Relaxed point defects in BiNbO4 (P-1)

Each is one defect in a periodic cell, named by the atoms that it adds and removes. Nearby atoms may have rearranged, and its site needn't be the most stable one. Unless it was free, the lattice is the bulk crystal's, which may come from another functional.

One interstitial Ta atom (Bi12Nb12O48Ta, charge +3), loosely relaxed in r2SCAN:
73
Lattice="5.5366 -7.9268 0.0914 5.5097 -1.9863 -7.7195 11.0708 7.1004 0.1113" pbc="T T T"
O 10.101 -7.26 -7.222
Bi 12.105 -0.829 -7.211
O 9.968 0.305 -7.227
O 15.537 0.036 -7.148
Bi 6.732 -0.592 -6.751
O 8.481 -3.22 -6.663
Bi 17.881 -1.095 -6.663
O 14.112 4.015 -6.609
O 14.191 -3.665 -6.481
Nb 6.874 -4.287 -6.379
O 17.009 -3.085 -6.278
O 5.838 -2.531 -6.319
Nb 12.566 -4.581 -6.196
Nb 12.544 3.07 -6.243
O 7.853 -5.976 -5.95
O 11.661 -2.598 -5.973
O 13.371 -6.274 -5.767
O 13.371 1.352 -5.782
O 10.669 -5.143 -5.487
O 16.253 2.126 -5.397
O 10.704 2.428 -5.38
Nb 9.569 -6.642 -5.172
Nb 15.139 0.638 -5.159
O 19.395 -1.354 -5.096
O 13.883 -1.189 -5.122
O 8.244 -0.807 -5.123
Nb 9.604 0.917 -5.149
O 5.365 -0.199 -4.94
Bi 4.132 -2.212 -4.813
O 16.488 -0.837 -4.844
Bi 15.508 -2.948 -4.665
Bi 9.288 -2.651 -4.689
O 11.007 -0.454 -4.726
O 7.438 -3.788 -4.204
Ta 12.396 -1.878 -4.155
O 12.919 3.648 -4.227
O 12.818 -3.888 -4.096
O 9.221 -6.438 -3.321
O 14.888 0.884 -3.296
O 9.076 1.199 -3.342
Bi 7.003 -7.742 -2.904
Bi 7.018 -0.056 -2.936
Bi 12.619 0.651 -2.762
O 16.83 -2.55 -2.668
O 11.146 -2.439 -2.686
O 5.696 -2.093 -2.719
O 13.782 -2.241 -2.564
O 8.358 -1.789 -2.548
O 2.795 -1.557 -2.496
Nb 12.643 3.802 -2.373
Nb 7.058 -3.477 -2.343
O 11.46 -5.475 -2.056
O 5.994 -5.003 -2.099
Nb 12.492 -3.907 -2.054
O 10.952 2.83 -2.138
O 14.317 3.077 -1.564
O 8.785 -4.189 -1.542
Nb 9.567 -5.945 -1.285
O 10.937 0.193 -1.287
O 8.471 3.336 -1.254
Nb 15.354 1.409 -1.178
Nb 9.651 1.731 -1.243
O 16.445 -0.309 -1.15
O 5.307 0.202 -1.079
O 8.1 -7.057 -0.975
Bi 15.361 -2.184 -0.96
Bi 4.318 -1.777 -0.887
Bi 9.88 -1.748 -0.876
O 13.787 0.263 -0.908
O 8.144 0.41 -0.949
O 11.915 -3.211 -0.253
O 6.606 -2.816 -0.305
O 12.108 4.443 -0.337

One interstitial Ta atom (Bi12Nb12O48Ta, charge +1), loosely relaxed in r2SCAN:
73
Lattice="5.5366 -7.9268 0.0914 5.5097 -1.9863 -7.7195 11.0708 7.1004 0.1113" pbc="T T T"
O 10.125 0.402 -7.295
O 10.056 -7.192 -7.229
O 15.538 0.045 -7.187
Bi 12.248 -8.474 -6.729
O 8.494 -3.213 -6.664
O 14.16 -3.392 -6.636
Bi 17.889 -1.106 -6.599
Bi 12.269 -0.704 -6.612
O 14.064 4.045 -6.558
Nb 12.489 -4.272 -6.387
O 11.312 -2.671 -6.384
Nb 6.914 -4.195 -6.271
Nb 12.419 3.085 -6.252
O 16.979 -3.062 -6.249
O 5.817 -2.463 -6.222
O 13.365 -6.193 -6.111
O 7.828 -5.956 -5.932
O 13.364 1.384 -5.794
O 10.665 2.496 -5.377
O 10.722 -5.048 -5.277
O 8.345 -0.765 -5.344
Nb 9.484 0.997 -5.305
O 16.172 2.218 -5.345
O 19.625 -1.372 -5.16
Nb 9.507 -6.619 -5.148
Nb 15.087 0.685 -5.059
O 13.811 -1.063 -5.032
O 16.461 -0.751 -4.784
O 10.899 -0.412 -4.767
O 11.334 -7.511 -4.724
Bi 15.223 -2.751 -4.677
Bi 9.623 -2.457 -4.732
Bi 15.073 4.634 -4.674
O 13.048 -3.877 -4.258
Ta 12.491 -5.804 -4.195
O 7.493 -3.817 -4.24
O 12.979 3.607 -4.168
O 8.708 1.33 -3.436
O 9.073 -6.5 -3.341
O 14.731 0.902 -3.24
O 5.649 -2.259 -2.779
Bi 12.505 -0.424 -2.847
Bi 6.953 -7.702 -2.721
O 11.303 -2.421 -2.688
O 16.763 -2.676 -2.572
Bi 6.911 -0.32 -2.602
O 8.444 -1.905 -2.497
O 11.396 -5.48 -2.372
Nb 7.072 -3.648 -2.398
O 2.735 -1.521 -2.415
O 13.919 -2.072 -2.336
Nb 12.55 3.798 -2.327
Nb 12.695 -3.846 -2.241
O 5.956 -5.141 -2.132
O 11.393 2.325 -2.124
O 8.798 -4.307 -1.62
O 14.283 3.089 -1.593
O 8.858 3.404 -1.635
O 10.697 -0.095 -1.365
Nb 9.715 -6.017 -1.272
O 5.137 0.121 -1.278
Nb 15.191 1.368 -1.171
Nb 9.655 1.598 -1.237
O 16.335 -0.355 -1.064
O 8.075 -6.971 -0.902
Bi 9.912 -2.108 -0.887
Bi 4.257 -1.855 -0.873
O 8.039 0.619 -0.879
O 13.63 0.343 -0.824
Bi 9.876 5.581 -0.836
O 6.646 -2.835 -0.478
O 12.127 -3.386 -0.232
O 12.101 4.419 -0.242

One interstitial Ta atom (Bi12Nb12O48Ta, charge +5), loosely relaxed in r2SCAN:
73
Lattice="5.5366 -7.9268 0.0914 5.5097 -1.9863 -7.7195 11.0708 7.1004 0.1113" pbc="T T T"
O 10.124 0.371 -7.322
O 9.81 -7.155 -7.249
O 15.426 0.022 -7.155
Ta 9.676 -1.539 -6.906
Bi 12.046 -8.379 -6.829
O 8.586 -3.17 -6.747
Bi 12.655 -0.729 -6.666
Bi 17.748 -1.109 -6.595
O 19.553 -3.691 -6.516
O 13.947 -3.272 -6.48
O 11.217 -2.719 -6.409
O 5.836 -2.48 -6.401
Nb 6.921 -4.181 -6.312
Nb 12.416 -4.418 -6.225
O 16.808 -3.084 -6.24
Nb 12.474 3.161 -6.248
O 13.361 -6.125 -5.861
O 7.764 -5.928 -5.852
O 13.392 1.396 -5.884
O 8.284 -0.815 -5.601
O 10.664 -5.143 -5.38
O 16.244 2.229 -5.39
O 10.694 2.427 -5.411
Nb 9.505 -6.612 -5.263
Nb 9.459 1.052 -5.211
O 10.633 -0.678 -5.103
Nb 15.12 0.766 -5.057
O 10.766 -8.096 -4.907
O 19.206 -1.308 -4.913
O 13.849 -1.017 -4.913
O 16.45 -0.71 -4.735
Bi 15.123 4.937 -4.684
Bi 15.148 -2.769 -4.584
O 7.488 -3.734 -4.209
O 12.948 3.616 -4.224
O 12.886 -3.945 -4.106
Bi 9.687 -2.608 -4.063
O 9.087 1.087 -3.371
O 9.131 -6.464 -3.293
O 14.678 0.96 -3.248
Bi 18.065 -0.711 -2.882
Bi 6.969 -0.01 -2.758
O 5.724 -2.085 -2.745
Bi 12.549 -0.335 -2.746
O 16.805 -2.596 -2.591
O 11.216 -2.35 -2.53
O 8.415 -1.712 -2.485
O 2.821 -1.54 -2.537
Nb 7.022 -3.534 -2.399
Nb 12.557 3.827 -2.41
Nb 12.698 -3.802 -2.247
O 13.843 -2.042 -2.235
O 5.876 -4.952 -2.068
O 11.411 2.342 -2.128
O 11.534 -5.384 -2.043
O 8.858 -4.139 -1.714
O 14.273 3.118 -1.692
O 8.812 3.393 -1.661
Nb 9.701 -5.84 -1.551
Nb 9.724 1.647 -1.278
O 10.805 -0.042 -1.163
Nb 15.133 1.35 -1.239
O 16.303 -0.261 -1.071
Bi 4.303 -2.107 -1.043
O 5.087 0.168 -1.046
O 8.078 0.614 -0.972
O 13.549 0.366 -0.9
Bi 9.924 5.683 -0.759
O 2.765 0.98 -0.69
Bi 9.91 -1.931 -0.591
O 6.703 -2.876 -0.322
O 12.173 4.429 -0.261
O 12.078 -3.235 -0.229

One interstitial Ta atom (Bi12Nb12O48Ta, charge +2, atomic moments summing to 0.9 μB), loosely relaxed in r2SCAN:
73
Lattice="5.5366 -7.9268 0.0914 5.5097 -1.9863 -7.7195 11.0708 7.1004 0.1113" pbc="T T T"
O 10.089 -7.265 -7.221
Bi 12.104 -0.812 -7.222
O 15.568 0.037 -7.164
O 9.977 0.298 -7.232
Bi 6.698 -0.62 -6.801
Bi 17.88 -1.112 -6.675
O 8.464 -3.227 -6.645
O 14.092 4.064 -6.601
O 14.188 -3.668 -6.488
Nb 6.87 -4.303 -6.353
O 16.925 -3.067 -6.389
O 5.813 -2.55 -6.347
Nb 12.562 -4.578 -6.175
Nb 12.552 3.107 -6.139
O 11.656 -2.587 -5.988
O 7.853 -5.984 -5.896
O 13.363 -6.277 -5.781
O 13.391 1.326 -5.766
O 10.667 -5.153 -5.486
O 16.243 2.127 -5.386
O 10.664 2.431 -5.401
Nb 9.578 -6.664 -5.194
Nb 15.133 0.623 -5.188
Nb 9.602 0.901 -5.186
O 19.384 -1.369 -5.084
O 13.908 -1.219 -5.116
O 8.228 -0.814 -5.132
O 16.515 -0.858 -4.861
O 5.359 -0.231 -4.944
Bi 4.128 -2.214 -4.793
Bi 15.508 -2.944 -4.666
Bi 9.267 -2.645 -4.667
O 11.014 -0.448 -4.74
O 7.417 -3.774 -4.189
Ta 12.388 -1.89 -4.165
O 12.892 3.625 -4.237
O 12.813 -3.879 -4.118
O 9.071 1.172 -3.358
O 9.244 -6.458 -3.32
O 14.938 0.848 -3.281
Bi 7.057 -0.045 -2.958
Bi 18.057 -0.636 -2.797
Bi 12.657 0.651 -2.765
O 11.142 -2.415 -2.699
O 5.674 -2.099 -2.71
O 16.81 -2.511 -2.64
O 13.769 -2.259 -2.565
O 8.355 -1.79 -2.542
O 2.783 -1.55 -2.501
Nb 7.06 -3.448 -2.31
Nb 12.603 3.826 -2.324
O 10.903 2.848 -2.228
O 11.471 -5.464 -2.076
O 6.032 -5.006 -2.067
Nb 12.48 -3.873 -1.987
O 14.364 3.096 -1.583
O 8.791 -4.194 -1.536
Nb 9.578 -5.947 -1.322
O 10.964 0.213 -1.287
Nb 9.659 1.742 -1.27
Nb 15.352 1.443 -1.223
O 8.462 3.328 -1.224
O 16.504 -0.282 -1.095
O 5.323 0.213 -1.083
O 2.591 0.856 -1.064
O 8.155 0.43 -0.964
Bi 15.305 -2.081 -0.928
Bi 4.311 -1.756 -0.893
O 13.856 0.176 -0.927
Bi 9.947 -1.735 -0.811
O 11.871 -3.219 -0.255
O 6.588 -2.8 -0.297
O 12.151 4.345 -0.303

One interstitial Ta atom (Bi12Nb12O48Ta, charge +4, atomic moments summing to 0.8 μB), loosely relaxed in r2SCAN:
73
Lattice="5.5366 -7.9268 0.0914 5.5097 -1.9863 -7.7195 11.0708 7.1004 0.1113" pbc="T T T"
O 10.058 -7.221 -7.234
Bi 12.09 -0.799 -7.197
O 15.482 0.066 -7.171
O 9.995 0.334 -7.245
O 8.44 -3.215 -6.691
Bi 6.711 -0.572 -6.748
Bi 17.879 -1.094 -6.629
O 14.186 -3.652 -6.54
O 14.146 4.03 -6.529
Nb 6.823 -4.275 -6.374
O 17.032 -3.105 -6.26
O 5.821 -2.504 -6.272
Nb 12.575 -4.61 -6.223
Nb 12.579 3.077 -6.174
O 7.836 -5.946 -5.964
O 11.637 -2.654 -6.038
O 13.398 -6.286 -5.779
O 13.355 1.329 -5.787
O 10.69 -5.148 -5.492
O 16.235 2.119 -5.355
O 10.707 2.43 -5.405
Nb 9.551 -6.618 -5.18
Nb 9.623 0.907 -5.164
O 19.381 -1.325 -5.069
O 13.836 -1.192 -5.132
O 8.228 -0.801 -5.123
Nb 15.109 0.637 -5.129
O 16.445 -0.839 -4.853
O 5.349 -0.165 -4.937
Bi 4.148 -2.178 -4.776
O 11.011 -0.506 -4.757
Bi 15.476 -2.958 -4.709
Bi 9.254 -2.654 -4.711
O 7.414 -3.77 -4.21
Ta 12.355 -1.982 -4.236
O 12.906 3.614 -4.156
O 12.893 -3.925 -4.137
O 9.207 -6.401 -3.319
O 14.815 0.88 -3.276
O 9.162 1.16 -3.348
Bi 6.983 -7.658 -2.87
Bi 7.036 -0.043 -2.949
O 11.15 -2.565 -2.733
O 16.761 -2.539 -2.652
O 5.707 -2.057 -2.714
Bi 12.564 0.466 -2.675
O 13.697 -2.109 -2.589
O 8.362 -1.777 -2.507
O 2.769 -1.459 -2.413
Nb 7.038 -3.462 -2.348
Nb 12.599 3.971 -2.328
O 5.942 -4.977 -2.128
Nb 12.592 -3.927 -2.061
O 11.366 2.496 -2.056
O 11.531 -5.467 -1.995
O 8.785 -4.18 -1.569
O 14.223 3.085 -1.572
O 8.78 3.396 -1.602
Nb 9.577 -5.93 -1.304
O 10.883 0.029 -1.239
Nb 15.313 1.463 -1.189
Nb 9.692 1.662 -1.243
O 16.435 -0.252 -1.139
O 5.295 0.219 -1.089
O 8.08 -6.987 -0.964
O 8.124 0.52 -0.977
Bi 15.267 -2.073 -0.934
Bi 9.899 -1.932 -0.875
O 13.785 0.228 -0.857
Bi 4.331 -1.738 -0.848
O 12.136 -3.252 -0.259
O 6.607 -2.865 -0.318
O 11.957 4.504 -0.321
